Relaxed surfaces of YPt3 (Pm-3m)

Miller indices refer to the conventional cell with roughly a = 4.1 Å. A slab's termination, or an adsorbate's site, needn't be the most stable one. Unless it was free, the lattice is the bulk crystal's, which may come from another functional.

A (111) slab (21 Pt and 7 Y atoms), relaxed in r2SCAN:
28
Lattice="5.7933 0 0 2.8966 5.0171 0 0 0 29.4906" pbc="T T F"
Y 5.793 3.345 7.521
Pt 1.457 0.841 7.722
Pt 4.336 0.841 7.722
Pt 2.897 3.335 7.722
Y 2.897 1.672 10.026
Pt 5.793 1.692 10.016
Pt 4.362 4.171 10.016
Pt 7.225 4.171 10.016
Y 0 0 12.381
Pt 4.349 2.511 12.388
Pt 7.238 2.511 12.388
Pt 5.793 5.013 12.388
Pt 1.448 0.836 14.745
Pt 4.345 0.836 14.745
Pt 2.897 3.345 14.745
Y 5.793 3.345 14.745
Y 2.897 1.672 17.11
Pt 5.793 1.677 17.102
Pt 4.349 4.179 17.102
Pt 7.238 4.179 17.102
Y 0 0 19.465
Pt 4.362 2.518 19.475
Pt 7.225 2.518 19.475
Pt 5.793 4.998 19.475
Pt 1.439 0.831 21.769
Pt 4.354 0.831 21.769
Pt 2.897 3.355 21.769
Y 5.793 3.345 21.97

A (110) slab (30 Pt and 10 Y atoms), relaxed in r2SCAN:
40
Lattice="5.7933 0 0 0 8.1929 0 0 0 29.7832" pbc="T T F"
Pt 1.513 6.145 7.876
Pt 4.28 6.145 7.876
Y 0 0.023 9.04
Y 0 4.073 9.04
Pt 2.897 0.041 9.21
Pt 2.897 4.056 9.21
Pt 1.448 2.048 10.466
Pt 4.345 2.048 10.466
Pt 1.42 6.145 10.591
Pt 4.373 6.145 10.591
Pt 0 0.036 11.96
Y 2.897 0.029 12.018
Pt 0 4.06 11.96
Y 2.897 4.068 12.018
Pt 1.449 6.145 13.413
Pt 4.344 6.145 13.413
Pt 1.432 2.048 13.478
Pt 4.361 2.048 13.478
Y 0 0 14.892
Pt 2.897 0 14.892
Y 0 4.096 14.892
Pt 2.897 4.096 14.892
Pt 1.432 6.145 16.305
Pt 4.361 6.145 16.305
Pt 1.449 2.048 16.37
Pt 4.344 2.048 16.37
Pt 0 4.133 17.823
Y 2.897 4.125 17.765
Pt 0 8.157 17.823
Y 2.897 8.164 17.765
Pt 1.42 2.048 19.192
Pt 4.373 2.048 19.192
Pt 1.448 6.145 19.317
Pt 4.345 6.145 19.317
Pt 2.897 4.137 20.573
Pt 2.897 8.152 20.573
Y 0 4.12 20.743
Y 0 8.169 20.743
Pt 1.513 2.048 21.907
Pt 4.28 2.048 21.907

A (221) slab (48 Pt and 16 Y atoms), relaxed in r2SCAN:
64
Lattice="5.7933 0 0 0 17.3799 0 0 0 26.2239" pbc="T T F"
Y 2.897 16.28 7.684
Pt 0 16.226 7.912
Pt 1.369 5.182 8.464
Pt 4.424 5.182 8.464
Pt 1.458 13.982 8.488
Pt 4.335 13.982 8.488
Y 2.897 2.851 8.889
Y 0 11.574 8.887
Pt 0 2.76 9.066
Pt 2.897 11.629 9.115
Pt 1.473 0.471 9.596
Pt 4.32 0.471 9.596
Pt 1.465 9.301 9.726
Pt 4.328 9.301 9.726
Y 2.897 6.817 10.192
Pt 0 6.926 10.257
Y 0 15.456 10.534
Pt 2.897 15.492 10.461
Pt 1.471 4.32 11.012
Pt 4.323 4.32 11.012
Pt 1.428 13.042 11.143
Pt 4.365 13.042 11.143
Y 0 1.862 11.72
Pt 2.897 1.882 11.672
Pt 0 10.665 11.744
Y 2.897 10.643 11.785
Pt 1.451 8.201 12.375
Pt 4.342 8.201 12.375
Pt 1.472 16.889 12.548
Pt 4.321 16.889 12.548
Y 0 5.815 12.996
Pt 2.897 5.815 12.976
Pt 0 14.462 13.247
Y 2.897 14.462 13.228
Pt 1.425 3.388 13.676
Pt 4.369 3.388 13.676
Pt 1.445 12.076 13.849
Pt 4.348 12.076 13.849
Y 0 9.633 14.439
Y 2.897 1.035 14.504
Pt 2.897 9.611 14.48
Pt 0 1.015 14.552
Pt 1.468 7.235 15.081
Pt 4.325 7.235 15.081
Pt 1.426 15.957 15.212
Pt 4.367 15.957 15.212
Y 2.897 4.821 15.69
Pt 0 4.784 15.763
Pt 2.897 13.35 15.967
Y 0 13.46 16.032
Pt 1.431 10.976 16.498
Pt 4.362 10.976 16.498
Pt 1.423 2.426 16.628
Pt 4.37 2.426 16.628
Pt 0 8.648 17.109
Pt 2.897 0.137 17.158
Y 0 0.046 17.334
Y 2.897 8.703 17.337
Pt 1.438 6.294 17.736
Pt 4.355 6.294 17.736
Pt 1.528 15.095 17.76
Pt 4.266 15.095 17.76
Pt 2.897 4.05 18.312
Y 0 3.996 18.54

A (211) slab (42 Pt and 14 Y atoms), relaxed in r2SCAN:
56
Lattice="5.7933 0 0 0 14.1906 0 0 0 27.0066" pbc="T T F"
Y 2.897 11.889 7.739
Pt 0 12.286 8.088
Pt 1.545 0.219 8.478
Pt 4.249 0.219 8.478
Pt 1.496 7.105 8.672
Pt 4.297 7.105 8.672
Y 0 9.465 9.149
Y 0 2.515 9.16
Pt 2.897 9.443 9.238
Pt 2.897 2.425 9.371
Pt 1.455 4.744 10.103
Pt 4.338 4.744 10.103
Pt 1.489 11.712 10.229
Pt 4.305 11.712 10.229
Pt 0 0.009 10.915
Pt 0 7.109 11.009
Y 2.897 14.181 10.976
Y 2.897 7.115 11.062
Pt 1.421 2.378 11.777
Pt 4.372 2.378 11.777
Pt 1.427 9.462 11.862
Pt 4.367 9.462 11.862
Y 0 4.724 12.614
Pt 2.897 4.701 12.655
Y 0 11.85 12.717
Pt 2.897 11.826 12.712
Pt 1.448 0 13.503
Pt 4.345 0 13.503
Pt 1.448 7.095 13.503
Pt 4.345 7.095 13.503
Y 2.897 2.341 14.289
Pt 0 2.365 14.295
Pt 0 9.489 14.352
Y 2.897 9.466 14.393
Pt 1.47 4.728 15.145
Pt 4.323 4.728 15.145
Pt 1.476 11.813 15.23
Pt 4.317 11.813 15.23
Y 0 7.076 15.944
Y 0 0.009 16.031
Pt 2.897 7.081 15.997
Pt 2.897 14.181 16.092
Pt 1.408 2.478 16.778
Pt 4.385 2.478 16.778
Pt 1.441 9.447 16.904
Pt 4.352 9.447 16.904
Pt 0 11.766 17.635
Pt 0 4.747 17.768
Y 2.897 11.676 17.847
Y 2.897 4.725 17.858
Pt 1.4 7.086 18.335
Pt 4.393 7.086 18.335
Pt 1.352 13.971 18.529
Pt 4.441 13.971 18.529
Pt 2.897 1.905 18.919
Y 0 2.302 19.268
